Relaxed surfaces of HfNbC2 (I41/amd)

Miller indices refer to the conventional cell with roughly a = 4.6 Å, c = 9.1 Å. A slab's termination, or an adsorbate's site, needn't be the most stable one. Unless it was free, the lattice is the bulk crystal's, which may come from another functional.

A (001) slab (12 C, 6 Hf and 6 Nb atoms), relaxed in r2SCAN:
24
Lattice="4.5499 0 0 0 4.5499 0 0 0 26.4248" pbc="T T F"
C 2.275 0 7.5
C 0 2.275 7.502
Hf 0 0 7.573
Nb 2.275 2.275 7.662
C 2.275 2.275 9.749
C 0 0 9.769
Nb 2.275 0 9.813
Hf 0 2.275 9.836
Nb 0 0 12.07
C 2.275 0 12.074
C 0 2.275 12.079
Hf 2.275 2.275 12.073
C 0 0 14.346
Hf 2.275 0 14.352
Nb 0 2.275 14.355
C 2.275 2.275 14.351
Hf 0 0 16.589
Nb 2.275 2.275 16.612
C 2.275 0 16.676
C 0 2.275 16.655
Nb 2.275 0 18.762
C 0 0 18.923
Hf 0 2.275 18.852
C 2.275 2.275 18.924

A (100) slab (20 C, 10 Hf and 10 Nb atoms), relaxed in r2SCAN:
40
Lattice="4.5499 0 0 0 9.131 0 0 0 24.0997" pbc="T T F"
C 0 2.306 7.502
C 2.275 4.599 7.509
C 0 6.815 7.509
C 2.275 9.108 7.502
Hf 2.275 2.296 7.561
Hf 0 9.118 7.561
Nb 0 4.585 7.685
Nb 2.275 6.828 7.685
C 0 0.006 9.737
C 2.275 2.277 9.737
C 0 4.564 9.738
C 2.275 6.85 9.738
Nb 2.275 0.039 9.84
Nb 0 2.244 9.84
Hf 2.275 4.528 9.834
Hf 0 6.886 9.834
Hf 0 0.003 12.05
C 2.275 0.004 12.05
C 0 2.279 12.05
Hf 2.275 2.28 12.05
Nb 0 4.573 12.05
C 2.275 4.572 12.05
C 0 6.842 12.05
Nb 2.275 6.84 12.05
Nb 2.275 0.039 14.26
Nb 0 2.244 14.26
Hf 2.275 4.528 14.266
Hf 0 6.886 14.266
C 0 0.006 14.363
C 2.275 2.277 14.363
C 0 4.564 14.362
C 2.275 6.85 14.362
Nb 0 4.585 16.415
Nb 2.275 6.828 16.415
Hf 2.275 2.296 16.539
Hf 0 9.118 16.539
C 0 2.306 16.598
C 2.275 4.599 16.591
C 0 6.815 16.591
C 2.275 9.108 16.598
